Relaxed point defects in Al3BN4 (Cm)

Each is one defect in a periodic cell, named by the atoms that it adds and removes. Nearby atoms may have rearranged, and its site needn't be the most stable one. Unless it was free, the lattice is the bulk crystal's, which may come from another functional.

One N vacancy (Al36B12N47, charge +3), loosely relaxed in r2SCAN:
95
Lattice="4.7979 0 -9.1598 2.399 8.9784 -4.5799 10.8348 0 0.0013" pbc="T T T"
Al 7.279 8.952 -13.689
B 15.006 8.672 -13.365
N 15.134 7.212 -12.671
N 6.807 5.94 -12.027
N 12.233 7.603 -11.966
N 6.893 8.905 -11.935
Al 11.305 6.065 -11.591
Al 16.737 7.442 -11.569
Al 13.937 7.572 -11.309
Al 13.836 4.594 -11.214
Al 8.38 5.997 -11.137
N 13.826 3.113 -9.999
N 8.443 4.487 -10.029
N 13.869 6.155 -10.05
N 8.498 7.469 -9.95
N 11.25 3.092 -9.669
N 5.717 4.487 -9.714
N 11.186 6.034 -9.723
N 5.848 7.413 -9.702
N 5.793 1.492 -9.638
Al 10.269 1.515 -9.183
Al 15.599 2.981 -9.191
B 12.615 3.512 -9.195
Al 10.144 4.552 -9.227
Al 15.599 6.009 -9.229
Al 10.189 7.491 -9.172
B 7.192 4.493 -8.956
B 12.601 6.142 -9.036
B 7.271 7.271 -8.874
B 7.18 1.597 -8.786
Al 5.667 8.961 -8.792
B 12.253 8.86 -8.457
N 12.719 4.556 -8.086
N 7.242 3.125 -8.035
N 7.303 5.877 -8.047
N 12.667 7.439 -8.001
N 7.191 8.538 -7.753
N 7.283 0.499 -7.694
N 9.828 4.51 -7.455
N 4.395 5.964 -7.462
N 9.863 1.59 -7.411
N 4.284 2.866 -7.434
N 9.858 7.501 -7.396
N 4.47 8.953 -7.437
N 12.567 0.506 -7.219
Al 8.845 3.045 -7.041
Al 14.323 4.456 -7.021
Al 8.901 6.001 -7.006
Al 14.326 7.48 -7.045
Al 8.889 0.12 -6.93
Al 14.282 1.299 -6.87
Al 8.835 8.932 -6.946
Al 11.44 4.552 -6.657
Al 5.96 2.989 -6.621
Al 6.012 5.956 -6.627
Al 11.362 1.629 -6.521
Al 6.026 0.08 -6.415
Al 11.395 7.516 -6.436
Al 5.944 8.902 -6.311
N 6.005 4.484 -5.462
N 11.48 5.952 -5.457
N 11.463 3.057 -5.388
N 6.068 1.638 -5.287
N 5.996 7.348 -5.314
N 11.441 8.954 -5.174
N 8.834 3.081 -5.113
N 3.348 4.481 -5.14
N 8.762 5.989 -5.142
N 3.409 7.404 -5.121
N 8.837 0.034 -4.993
N 3.524 1.61 -5.015
N 8.817 8.946 -5.024
Al 7.722 4.535 -4.661
Al 13.207 3.01 -4.568
B 10.193 3.424 -4.574
Al 13.175 5.948 -4.631
Al 7.773 7.472 -4.595
Al 7.859 1.577 -4.525
B 4.871 2.036 -4.506
B 4.764 7.036 -4.54
B 4.783 4.515 -4.407
B 10.23 5.964 -4.429
N 10.31 4.497 -3.501
N 4.866 5.943 -3.458
N 4.88 3.123 -3.428
N 10.197 1.02 -3.049
N 7.418 4.554 -2.877
N 7.356 1.496 -2.774
N 1.943 2.915 -2.83
Al 11.883 1.389 -2.355
Al 6.502 3.05 -2.421
Al 11.922 4.455 -2.413
Al 3.551 2.964 -1.946
Al 8.899 1.441 -1.765
N 3.731 1.507 -0.781

One N vacancy (Al36B12N47, charge -3, atomic moments summing to 1 μB), loosely relaxed in r2SCAN:
95
Lattice="4.7979 0 -9.1598 2.399 8.9784 -4.5799 10.8348 0 0.0013" pbc="T T T"
B 15.051 8.961 -13.465
N 15.112 7.589 -12.589
N 6.855 6.027 -11.994
N 12.156 7.524 -12.046
Al 11.273 6.003 -11.6
Al 16.738 7.512 -11.557
Al 11.044 8.968 -11.551
Al 8.431 6.02 -11.109
Al 13.762 7.494 -11.133
Al 13.81 4.539 -11.043
N 8.507 4.535 -9.961
N 13.886 6.028 -9.967
N 13.942 8.953 -9.998
N 13.84 3.024 -9.869
N 8.386 7.475 -9.904
N 5.798 1.567 -9.673
N 5.793 4.525 -9.674
N 11.162 6.036 -9.719
N 5.77 7.486 -9.655
N 11.185 2.968 -9.634
N 11.237 8.937 -9.628
B 12.599 6.649 -9.326
B 12.619 8.326 -9.309
Al 10.189 1.483 -9.167
Al 15.611 3.034 -9.176
Al 15.585 5.992 -9.194
Al 10.139 7.5 -9.207
Al 10.285 4.51 -9.137
B 7.202 1.8 -8.977
B 7.225 4.547 -8.928
B 7.176 7.458 -8.92
B 12.624 2.927 -8.786
N 12.709 1.343 -7.97
N 7.298 3.137 -8.028
N 7.28 5.995 -7.962
N 12.712 7.467 -7.917
N 12.652 3.967 -7.668
N 4.525 0.002 -7.401
N 9.78 1.443 -7.404
N 4.47 2.958 -7.398
N 9.817 4.484 -7.377
N 4.38 5.93 -7.414
N 9.832 7.481 -7.407
Al 14.346 1.473 -6.979
Al 8.89 2.967 -6.992
Al 14.273 4.404 -6.97
Al 8.903 5.992 -6.951
Al 14.304 7.454 -6.979
Al 8.884 8.972 -6.965
Al 6.151 0.007 -6.49
Al 11.399 1.435 -6.537
Al 6.044 2.948 -6.516
Al 5.992 5.931 -6.548
Al 11.44 7.475 -6.522
Al 11.38 4.399 -6.429
N 6.103 4.45 -5.39
N 11.482 5.968 -5.372
N 6.028 7.427 -5.421
N 6.036 1.499 -5.301
N 11.395 2.89 -5.3
N 3.38 1.491 -5.084
N 8.806 2.94 -5.084
N 3.385 4.447 -5.089
N 8.783 6.004 -5.077
N 3.402 7.426 -5.097
N 8.776 8.974 -5.105
Al 13.213 0.002 -4.581
Al 7.829 1.435 -4.577
Al 13.196 2.973 -4.6
Al 7.869 4.473 -4.561
Al 13.218 5.955 -4.611
Al 7.772 7.488 -4.627
B 10.19 2.665 -4.395
B 4.819 4.427 -4.35
B 4.801 7.175 -4.417
B 4.802 1.516 -4.329
B 10.226 6.074 -4.232
N 4.885 5.838 -3.467
N 4.892 2.982 -3.379
N 4.843 0.005 -3.332
N 10.26 1.928 -3.161
N 10.273 4.937 -3.201
N 1.952 0.034 -2.809
N 7.427 1.485 -2.802
N 2.03 3.069 -2.826
N 7.424 4.483 -2.802
Al 11.888 1.59 -2.395
Al 6.507 2.981 -2.36
Al 11.882 4.568 -2.402
Al 3.544 0.014 -1.901
Al 9.002 1.56 -1.874
Al 3.619 3.049 -1.947
N 9.14 0.006 -0.809
N 3.651 1.555 -0.811
Al 0.083 0.006 -0.019

One N vacancy (Al36B12N47, charge +1), loosely relaxed in r2SCAN:
95
Lattice="4.7979 0 -9.1598 2.399 8.9784 -4.5799 10.8348 0 0.0013" pbc="T T T"
Al 7.27 8.977 -13.734
B 15.031 8.975 -13.473
N 15.088 7.518 -12.523
N 6.806 5.996 -11.985
N 12.169 7.514 -11.967
Al 11.293 5.985 -11.553
Al 16.733 7.508 -11.553
Al 11.156 8.977 -11.473
Al 13.805 4.497 -11.103
Al 8.395 6.012 -11.104
Al 13.782 7.508 -11.085
N 13.86 3.003 -9.952
N 8.459 4.515 -9.98
N 13.852 5.994 -9.961
N 8.432 1.557 -9.934
N 8.451 7.463 -9.904
N 13.875 8.977 -9.917
N 11.188 2.994 -9.657
N 5.77 4.514 -9.683
N 11.186 5.986 -9.67
N 5.783 7.488 -9.666
N 5.835 1.559 -9.648
N 11.232 8.976 -9.581
Al 15.589 3.032 -9.169
Al 10.203 4.497 -9.168
Al 15.603 6.002 -9.191
Al 10.22 1.498 -9.136
B 7.203 1.931 -9.109
Al 10.217 7.483 -9.137
B 7.203 4.579 -8.957
B 12.614 3.012 -8.937
B 12.613 5.98 -8.938
B 7.198 7.47 -8.93
B 12.624 8.975 -8.907
N 7.279 3.055 -8.026
N 12.684 4.478 -7.969
N 7.283 5.973 -7.988
N 12.69 1.462 -7.943
N 12.693 7.453 -7.934
N 7.249 8.975 -7.914
N 4.52 0 -7.388
N 9.773 1.46 -7.387
N 4.408 2.981 -7.405
N 9.814 4.484 -7.403
N 4.411 5.971 -7.414
N 9.82 7.482 -7.372
Al 14.334 1.47 -6.972
Al 8.893 2.988 -6.972
Al 14.302 4.474 -6.984
Al 8.898 5.984 -6.966
Al 14.309 7.463 -6.992
Al 8.88 8.976 -6.958
Al 6.019 5.931 -6.57
Al 11.384 1.468 -6.504
Al 5.996 2.963 -6.524
Al 11.406 4.479 -6.523
Al 11.413 7.484 -6.497
Al 5.967 8.977 -6.474
Al 6.111 0 -6.437
N 11.454 2.983 -5.381
N 6.06 4.461 -5.401
N 11.461 5.973 -5.372
N 6.033 7.418 -5.356
N 6.051 1.514 -5.323
N 11.531 8.977 -5.348
N 3.384 1.49 -5.085
N 8.787 2.987 -5.09
N 3.372 4.464 -5.103
N 8.788 5.98 -5.078
N 3.437 7.416 -5.068
N 8.785 8.976 -5.077
Al 2.401 0 -4.569
Al 7.818 1.491 -4.557
Al 13.204 2.975 -4.61
Al 7.804 4.477 -4.589
Al 13.189 5.945 -4.588
Al 7.821 7.475 -4.556
B 4.806 7.041 -4.534
B 10.214 2.99 -4.358
B 4.804 4.404 -4.379
B 10.214 5.958 -4.356
B 4.8 1.512 -4.347
N 10.294 1.527 -3.355
N 4.882 2.997 -3.405
N 10.285 4.502 -3.389
N 4.88 5.916 -3.448
N 1.991 -0.001 -2.793
N 7.422 1.492 -2.792
N 2.011 3.007 -2.833
N 7.415 4.489 -2.823
Al 11.91 1.514 -2.412
Al 6.498 2.989 -2.385
Al 11.903 4.503 -2.404
Al 3.619 3.043 -1.987
Al 9.014 1.492 -1.917

One N vacancy (Al36B12N47, charge -1), loosely relaxed in r2SCAN:
95
Lattice="4.7979 0 -9.1598 2.399 8.9784 -4.5799 10.8348 0 0.0013" pbc="T T T"
B 15.041 8.973 -13.476
N 15.106 7.536 -12.523
N 6.812 6.002 -11.987
N 12.206 7.515 -11.982
Al 11.273 6.006 -11.579
Al 11.08 8.976 -11.612
Al 16.744 7.512 -11.544
Al 13.807 4.513 -11.108
Al 8.424 6.041 -11.13
Al 13.797 7.516 -11.098
N 13.86 3.014 -9.961
N 8.462 4.537 -9.986
N 13.857 6.006 -9.961
N 8.444 1.552 -9.9
N 8.427 7.487 -9.903
N 11.198 3.002 -9.67
N 5.756 4.525 -9.686
N 11.19 5.993 -9.68
N 5.77 7.492 -9.659
N 5.806 1.553 -9.634
N 11.217 8.975 -9.645
Al 10.226 1.499 -9.155
Al 15.603 3.026 -9.174
Al 10.196 4.503 -9.182
Al 15.607 6.007 -9.176
Al 10.197 7.492 -9.179
Al 4.798 8.977 -9.128
B 12.612 8.975 -8.965
B 7.199 1.822 -8.887
B 12.62 3.04 -8.946
B 7.208 4.569 -8.933
B 12.613 6.02 -8.949
B 7.198 7.468 -8.9
N 7.277 3.207 -8.035
N 12.693 4.457 -7.967
N 7.269 6.027 -7.975
N 12.696 7.439 -7.951
N 12.708 1.454 -7.946
N 7.236 8.97 -7.893
N 4.506 0.001 -7.398
N 9.808 1.456 -7.405
N 4.414 2.977 -7.408
N 9.817 4.479 -7.41
N 4.408 5.97 -7.402
N 9.83 7.483 -7.396
Al 14.345 1.469 -6.965
Al 8.875 2.965 -7
Al 14.314 4.466 -6.974
Al 8.894 5.986 -6.981
Al 14.309 7.457 -6.951
Al 8.879 8.975 -6.969
Al 6.026 2.936 -6.551
Al 6.148 -0.001 -6.543
Al 11.398 1.46 -6.521
Al 11.407 4.463 -6.53
Al 6.003 5.959 -6.516
Al 11.418 7.475 -6.508
Al 5.96 8.974 -6.423
N 11.456 2.97 -5.383
N 6.062 4.439 -5.405
N 11.462 5.96 -5.38
N 11.527 8.977 -5.37
N 11.479 0 -5.341
N 6.024 1.49 -5.323
N 6.047 7.428 -5.319
N 3.37 1.485 -5.08
N 8.79 2.978 -5.101
N 3.357 4.451 -5.106
N 8.799 5.97 -5.088
N 3.407 7.423 -5.051
N 8.809 8.976 -5.086
Al 7.794 1.48 -4.603
Al 13.205 2.971 -4.598
Al 7.798 4.47 -4.601
Al 13.205 5.951 -4.593
Al 7.826 7.475 -4.573
Al 2.467 8.977 -4.579
B 10.212 2.946 -4.373
B 4.81 4.402 -4.352
B 10.221 5.923 -4.368
B 4.797 1.517 -4.327
B 4.794 7.161 -4.291
N 4.876 5.765 -3.452
N 10.297 1.541 -3.373
N 4.87 2.947 -3.401
N 10.294 4.526 -3.386
N 1.984 -0.001 -2.773
N 7.43 1.488 -2.817
N 2.007 3.008 -2.824
N 7.418 4.494 -2.829
Al 11.911 1.52 -2.374
Al 6.495 2.987 -2.404
Al 11.914 4.514 -2.394
Al 9.018 1.499 -1.93
Al 3.603 3.021 -1.941

One N vacancy (Al36B12N47, charge +2, atomic moments summing to 0.4 μB), loosely relaxed in r2SCAN:
95
Lattice="4.7979 0 -9.1598 2.399 8.9784 -4.5799 10.8348 0 0.0013" pbc="T T T"
Al 7.274 8.953 -13.693
B 15.031 8.814 -13.363
N 15.095 7.307 -12.599
N 6.798 5.956 -12.027
N 12.19 7.562 -11.963
N 6.883 8.92 -11.933
Al 11.283 6.033 -11.58
Al 16.717 7.459 -11.566
Al 13.827 4.562 -11.204
Al 13.85 7.554 -11.18
Al 8.373 6 -11.136
N 13.833 3.082 -9.993
N 8.439 4.492 -10.027
N 13.847 6.072 -10.019
N 8.486 7.47 -9.952
N 8.537 1.51 -9.923
N 11.241 3.085 -9.674
N 5.734 4.492 -9.713
N 11.176 6.012 -9.708
N 5.835 7.416 -9.699
N 5.802 1.492 -9.647
Al 15.616 2.986 -9.203
B 12.612 3.458 -9.169
Al 10.141 4.534 -9.216
Al 15.593 6.002 -9.228
Al 10.177 7.474 -9.167
Al 10.305 1.511 -9.131
B 12.596 6.083 -9.004
B 7.202 4.494 -8.948
B 7.264 7.291 -8.868
B 7.201 1.588 -8.791
Al 5.633 8.973 -8.805
B 12.27 8.859 -8.497
N 12.716 4.537 -8.069
N 7.274 3.118 -8.038
N 7.307 5.884 -8.041
N 12.662 7.423 -8.005
N 7.187 8.549 -7.771
N 7.281 0.488 -7.692
N 12.672 0.914 -7.621
N 4.402 5.977 -7.458
N 9.875 1.552 -7.369
N 4.356 2.927 -7.442
N 9.828 4.499 -7.444
N 9.845 7.484 -7.395
N 4.474 8.964 -7.416
Al 14.321 7.489 -7.053
Al 14.313 1.385 -6.956
Al 8.877 3.013 -7.029
Al 14.328 4.47 -7.02
Al 8.904 5.988 -6.988
Al 8.884 0.101 -6.918
Al 8.829 8.923 -6.947
Al 6.003 3.006 -6.623
Al 11.435 4.502 -6.629
Al 6.019 5.965 -6.622
Al 11.392 7.495 -6.454
Al 6.02 0.082 -6.419
Al 11.396 1.427 -6.444
Al 5.963 8.909 -6.314
N 6.009 4.492 -5.451
N 11.451 3.012 -5.387
N 11.46 5.948 -5.434
N 6.066 1.64 -5.295
N 6.005 7.355 -5.312
N 11.473 8.926 -5.23
N 3.507 1.613 -5.057
N 8.825 3.074 -5.103
N 3.343 4.482 -5.139
N 8.767 5.994 -5.118
N 3.41 7.406 -5.125
N 8.804 8.951 -5.054
N 8.796 0.015 -4.988
Al 13.187 3.004 -4.584
B 10.2 3.397 -4.572
Al 7.729 4.534 -4.649
Al 13.166 5.955 -4.631
Al 7.793 7.483 -4.574
Al 7.854 1.567 -4.52
B 4.857 2.031 -4.528
B 4.766 7.043 -4.545
B 4.777 4.515 -4.403
B 10.211 5.998 -4.384
N 10.307 4.499 -3.487
N 4.854 5.937 -3.46
N 4.867 3.111 -3.433
N 10.206 1.031 -3.08
N 7.41 4.532 -2.871
N 7.351 1.489 -2.772
N 1.953 2.928 -2.832
Al 11.88 1.402 -2.369
Al 6.489 3.035 -2.416
Al 11.918 4.465 -2.414
Al 3.556 2.963 -1.938
Al 8.91 1.421 -1.784

One N vacancy (Al36B12N47, charge -2, atomic moments summing to 0.6 μB), loosely relaxed in r2SCAN:
95
Lattice="4.7979 0 -9.1598 2.399 8.9784 -4.5799 10.8348 0 0.0013" pbc="T T T"
B 15.058 8.972 -13.466
N 15.139 7.6 -12.607
N 6.868 6.03 -11.995
N 12.188 7.513 -12.032
Al 11.266 6.007 -11.6
Al 16.76 7.516 -11.566
Al 11.06 8.952 -11.568
Al 13.822 7.485 -11.203
Al 8.445 6.026 -11.116
Al 13.798 4.549 -11.045
N 8.513 4.547 -9.96
N 13.84 6.065 -9.961
N 13.893 8.914 -9.991
N 8.436 1.556 -9.95
N 13.848 3.039 -9.875
N 8.371 7.481 -9.902
N 5.811 1.567 -9.655
N 5.783 4.533 -9.671
N 11.19 6.042 -9.693
N 5.754 7.487 -9.669
N 11.187 2.975 -9.64
N 11.247 8.932 -9.623
Al 10.195 1.487 -9.169
Al 15.615 3.036 -9.167
Al 15.578 5.998 -9.193
B 12.579 6.505 -9.226
Al 10.12 7.496 -9.216
B 12.61 8.465 -9.219
Al 15.605 8.975 -9.16
Al 10.276 4.506 -9.133
B 7.202 1.826 -8.973
B 7.221 4.574 -8.92
B 7.169 7.468 -8.925
B 12.625 2.949 -8.787
N 12.715 1.348 -7.971
N 7.296 3.14 -8.026
N 7.271 5.991 -7.967
N 12.704 7.477 -7.99
N 12.653 3.997 -7.684
N 4.537 0.005 -7.408
N 9.785 1.434 -7.408
N 4.47 2.954 -7.394
N 9.814 4.478 -7.373
N 4.37 5.932 -7.416
N 9.824 7.48 -7.416
Al 14.352 1.467 -6.979
Al 8.887 2.958 -6.994
Al 14.278 4.397 -6.964
Al 8.897 5.986 -6.953
Al 14.31 7.456 -6.983
Al 8.877 8.974 -6.968
Al 6.155 0.003 -6.502
Al 11.399 1.425 -6.546
Al 6.046 2.942 -6.513
Al 5.989 5.926 -6.545
Al 11.42 7.477 -6.524
Al 11.378 4.39 -6.431
N 6.104 4.443 -5.392
N 11.491 5.967 -5.388
N 6.03 7.427 -5.412
N 6.037 1.485 -5.302
N 11.403 2.872 -5.305
N 3.366 1.481 -5.088
N 8.812 2.932 -5.083
N 3.384 4.445 -5.091
N 8.791 6.001 -5.079
N 3.392 7.427 -5.106
N 8.779 8.974 -5.108
Al 7.818 1.442 -4.579
Al 13.204 2.971 -4.593
Al 7.869 4.47 -4.562
Al 13.22 5.951 -4.61
Al 7.778 7.484 -4.63
B 10.195 2.641 -4.408
B 4.799 7.161 -4.404
B 4.801 1.498 -4.319
B 4.819 4.423 -4.35
B 10.231 6.065 -4.237
N 4.889 5.812 -3.477
N 4.886 2.959 -3.379
N 4.831 0.007 -3.332
N 10.269 1.909 -3.176
N 10.275 4.971 -3.171
N 1.941 0.036 -2.81
N 7.43 1.484 -2.803
N 2.028 3.074 -2.82
N 7.417 4.486 -2.802
Al 11.895 1.598 -2.382
Al 6.501 2.98 -2.366
Al 11.891 4.58 -2.396
Al 3.536 0.014 -1.894
Al 9.004 1.572 -1.879
Al 3.621 3.055 -1.943
N 9.148 0.013 -0.83
Al 0.076 0.008 -0.024

One N vacancy (Al36B12N47, charge -4, atomic moments summing to 0.5 μB), loosely relaxed in r2SCAN:
95
Lattice="4.7979 0 -9.1598 2.399 8.9784 -4.5799 10.8348 0 0.0013" pbc="T T T"
B 15.058 8.964 -13.473
N 15.119 7.592 -12.593
N 6.862 6.036 -11.997
N 12.169 7.53 -12.043
Al 11.274 6.01 -11.605
Al 16.745 7.518 -11.556
Al 8.454 6.057 -11.132
Al 13.765 7.491 -11.132
Al 13.815 4.538 -11.045
N 8.508 4.564 -9.976
N 13.889 6.022 -9.962
N 13.94 8.949 -9.996
N 13.845 3.02 -9.876
N 8.391 7.494 -9.903
N 5.798 1.568 -9.67
N 5.783 4.539 -9.684
N 11.163 6.028 -9.718
N 5.77 7.491 -9.654
N 11.196 2.972 -9.647
N 11.239 8.92 -9.636
B 12.6 6.643 -9.325
B 12.613 8.314 -9.317
Al 10.201 1.487 -9.179
Al 15.618 3.037 -9.173
Al 15.586 5.998 -9.188
Al 10.139 7.496 -9.207
Al 15.6 8.975 -9.152
Al 10.273 4.504 -9.139
B 7.204 1.823 -8.962
B 7.227 4.563 -8.944
B 7.183 7.464 -8.913
B 12.632 2.924 -8.788
N 7.298 3.198 -8.077
N 12.722 1.346 -7.974
N 7.275 6.017 -7.962
N 12.715 7.456 -7.912
N 12.66 3.964 -7.666
N 4.518 0.011 -7.404
N 9.811 1.438 -7.424
N 4.485 2.953 -7.395
N 9.799 4.456 -7.376
N 4.384 5.928 -7.407
N 9.831 7.472 -7.406
Al 8.607 0.022 -7.011
Al 14.352 1.478 -6.964
Al 8.843 2.912 -6.989
Al 14.286 4.395 -6.963
Al 8.901 5.979 -6.954
Al 14.307 7.448 -6.962
Al 8.885 8.975 -6.979
Al 6.162 0.047 -6.511
Al 11.407 1.431 -6.541
Al 6.089 2.88 -6.529
Al 5.991 5.926 -6.525
Al 11.44 7.469 -6.524
Al 11.368 4.385 -6.436
N 6.114 4.423 -5.398
N 11.482 5.959 -5.377
N 6.028 7.43 -5.398
N 11.398 2.885 -5.3
N 5.951 1.482 -5.249
N 3.345 1.49 -5.068
N 8.823 2.943 -5.065
N 3.384 4.442 -5.089
N 8.784 6.003 -5.077
N 3.394 7.43 -5.088
N 8.787 8.976 -5.115
Al 7.788 1.423 -4.669
Al 13.186 2.978 -4.594
Al 7.872 4.465 -4.563
Al 13.224 5.956 -4.614
Al 7.776 7.492 -4.626
B 10.19 2.652 -4.396
B 4.763 1.51 -4.291
B 4.829 4.417 -4.346
B 4.794 7.234 -4.3
B 10.229 6.074 -4.232
N 4.894 5.792 -3.467
N 4.879 2.98 -3.364
N 4.824 -0.001 -3.311
N 10.277 1.922 -3.159
N 10.281 4.95 -3.192
N 1.95 0.029 -2.798
N 7.434 1.48 -2.844
N 2.029 3.076 -2.819
N 7.429 4.484 -2.802
Al 11.896 1.591 -2.386
Al 6.512 2.973 -2.379
Al 11.888 4.581 -2.401
Al 3.54 0.007 -1.88
Al 9 1.557 -1.897
Al 3.62 3.068 -1.94
N 9.138 0.008 -0.819
N 3.659 1.563 -0.816
Al 0.081 0.006 -0.019

One Al vacancy (Al35B12N48, charge -3), loosely relaxed in r2SCAN:
95
Lattice="4.7979 0 -9.1598 2.399 8.9784 -4.5799 10.8348 0 0.0013" pbc="T T T"
B 15.029 8.965 -13.559
N 15.085 7.457 -12.544
N 6.802 5.972 -11.968
N 12.213 7.503 -11.987
Al 11.266 6.008 -11.569
Al 16.749 7.514 -11.582
Al 11.171 8.977 -11.602
Al 13.844 4.499 -11.07
Al 8.389 6.045 -11.064
Al 13.799 7.476 -11.112
N 13.877 2.989 -9.94
N 8.42 4.509 -9.858
N 13.904 6.006 -9.936
N 8.421 7.393 -9.831
N 5.769 1.495 -9.71
N 5.771 4.472 -9.653
N 11.192 5.996 -9.665
N 5.795 7.522 -9.678
N 11.169 8.976 -9.672
N 11.22 2.996 -9.646
Al 10.204 1.495 -9.185
Al 4.811 2.977 -9.153
Al 10.203 4.489 -9.163
Al 10.143 7.49 -9.181
B 7.241 7.819 -9.196
Al 4.864 0.003 -9.09
Al 4.86 5.993 -9.142
B 12.582 8.964 -8.959
B 7.216 1.395 -8.918
B 12.621 2.949 -8.933
B 12.623 5.989 -8.921
B 7.22 4.431 -8.806
N 7.369 0.007 -8.219
N 12.683 1.541 -7.961
N 7.266 2.81 -7.975
N 12.685 7.504 -7.969
N 12.711 4.55 -7.936
N 7.257 5.473 -7.688
N 4.351 0.005 -7.421
N 9.812 1.475 -7.408
N 4.403 3.013 -7.391
N 9.877 4.444 -7.382
N 4.414 6.001 -7.392
N 9.798 7.447 -7.383
Al 14.347 1.473 -7.005
Al 8.869 2.973 -6.988
Al 14.323 4.508 -6.952
Al 8.87 5.906 -6.961
Al 14.309 7.49 -6.974
Al 8.896 8.977 -7.003
Al 11.398 1.503 -6.53
Al 5.989 2.939 -6.487
Al 11.446 4.486 -6.49
Al 5.992 5.9 -6.461
Al 11.409 7.478 -6.511
N 6.133 7.473 -5.483
N 11.45 0 -5.392
N 11.504 2.975 -5.358
N 11.484 5.992 -5.357
N 6.023 1.592 -5.253
N 6.02 4.47 -5.281
N 3.396 1.459 -5.1
N 8.791 2.981 -5.086
N 3.377 4.505 -5.071
N 8.823 5.978 -5.065
N 3.372 7.49 -5.126
N 8.803 8.975 -5.109
Al 13.174 0.002 -4.618
B 4.842 1.162 -4.624
Al 7.746 1.485 -4.601
Al 2.457 2.988 -4.564
Al 7.802 4.489 -4.583
Al 2.419 6.005 -4.569
Al 7.804 7.479 -4.604
B 10.224 2.978 -4.338
B 10.226 6.01 -4.349
B 4.812 7.589 -4.328
B 4.818 4.53 -4.236
N 4.886 0.002 -3.51
N 10.285 1.505 -3.385
N 10.312 4.454 -3.36
N 4.865 6.188 -3.386
N 4.858 3.507 -3.11
N 2.003 0.005 -2.852
N 7.396 1.531 -2.805
N 2.017 2.986 -2.814
N 7.477 4.535 -2.802
Al 11.909 1.499 -2.396
Al 6.471 3.074 -2.382
Al 11.925 4.478 -2.372
Al 3.614 0.001 -1.995
Al 9.006 1.502 -1.933
Al 3.593 3.085 -1.883
N 3.733 1.511 -0.904
N 9.066 0.001 -0.812

One Al vacancy (Al35B12N48, charge -2, atomic moments summing to 0.7 μB), loosely relaxed in r2SCAN:
95
Lattice="4.7979 0 -9.1598 2.399 8.9784 -4.5799 10.8348 0 0.0013" pbc="T T T"
B 15.035 8.962 -13.545
N 15.097 7.482 -12.544
N 6.805 5.975 -11.97
N 12.217 7.504 -11.984
Al 11.269 6.006 -11.562
Al 16.771 7.524 -11.585
Al 13.845 4.503 -11.071
Al 8.383 6.042 -11.054
Al 13.815 7.48 -11.107
N 13.875 2.99 -9.942
N 8.421 4.51 -9.853
N 13.904 6.009 -9.938
N 8.414 7.404 -9.836
N 5.765 1.494 -9.708
N 5.773 4.477 -9.653
N 11.188 5.999 -9.665
N 5.801 7.529 -9.686
N 11.162 8.976 -9.654
N 11.219 2.997 -9.644
Al 10.218 1.494 -9.177
Al 4.805 2.987 -9.153
Al 10.206 4.493 -9.158
Al 10.134 7.485 -9.174
B 7.242 7.819 -9.191
Al 4.858 5.997 -9.15
B 7.195 1.454 -8.945
B 12.625 2.952 -8.94
B 12.622 5.99 -8.922
B 12.589 8.966 -8.942
B 7.216 4.455 -8.809
N 7.403 0.005 -8.249
N 12.697 1.523 -7.962
N 7.261 2.793 -7.961
N 12.679 7.505 -7.966
N 12.709 4.555 -7.94
N 7.252 5.486 -7.693
N 4.421 0.006 -7.459
N 9.817 1.474 -7.404
N 4.405 3.013 -7.39
N 9.875 4.441 -7.38
N 4.416 6.004 -7.395
N 9.788 7.442 -7.383
Al 8.84 0 -6.959
Al 14.37 1.465 -7.007
Al 8.871 2.974 -6.982
Al 14.321 4.508 -6.955
Al 8.868 5.901 -6.957
Al 14.304 7.488 -6.985
Al 8.901 8.977 -6.997
Al 11.415 1.504 -6.526
Al 5.984 2.941 -6.476
Al 11.448 4.481 -6.491
Al 5.986 5.894 -6.458
Al 11.397 7.472 -6.52
N 6.114 7.482 -5.45
N 11.445 0.002 -5.388
N 11.505 2.973 -5.358
N 11.479 5.99 -5.361
N 6.016 1.579 -5.258
N 6.019 4.47 -5.275
N 3.402 1.454 -5.107
N 8.788 2.976 -5.085
N 3.376 4.503 -5.073
N 8.82 5.977 -5.062
N 3.366 7.49 -5.128
N 8.803 8.975 -5.102
Al 13.174 0.003 -4.62
B 4.844 1.162 -4.613
Al 7.735 1.49 -4.595
Al 2.457 2.986 -4.57
Al 7.804 4.483 -4.578
Al 2.409 5.997 -4.572
Al 7.819 7.479 -4.598
B 10.227 5.998 -4.354
B 4.798 7.528 -4.364
B 10.222 2.974 -4.343
B 4.815 4.511 -4.237
N 4.888 0.001 -3.5
N 10.279 1.505 -3.384
N 10.31 4.46 -3.364
N 4.861 6.198 -3.375
N 4.852 3.491 -3.116
N 2.001 0.006 -2.852
N 7.389 1.533 -2.803
N 2.016 2.985 -2.815
N 7.474 4.535 -2.8
Al 11.904 1.502 -2.405
Al 6.469 3.075 -2.379
Al 11.922 4.482 -2.374
Al 3.608 0.001 -2.001
Al 8.997 1.508 -1.94
Al 3.586 3.088 -1.878
N 3.716 1.5 -0.871
N 9.057 0 -0.829
Al 0.004 0.003 -0.003
